Relaxed crystal structures

KGaPH (P3m1), relaxed in r2SCAN+rVV10:
{"group": "P3m1", "cell": {"a": 3.916, "c": 5.889}, "sites": [["K", "1a", 0, 0, 0], ["Ga", "1b", "1/3", "2/3", 0.4704], ["P", "1c", "2/3", "1/3", 0.5991], ["H", "1b", "1/3", "2/3", 0.1938]]}

BeGeAsP (Cc), relaxed in r2SCAN+rVV10:
{"group": "Cc", "cell": {"a": 7.464, "b": 7.465, "c": 6.473, "beta": 125.17}, "sites": [["Be", "4a", 0, 0.1335, 0], ["Ge", "4a", 0.0133, 0.3802, 0.5], ["As", "4a", 0.1177, 0.1104, 0.7502], ["P", "4a", 0.1449, 0.3623, 0.2498]]}
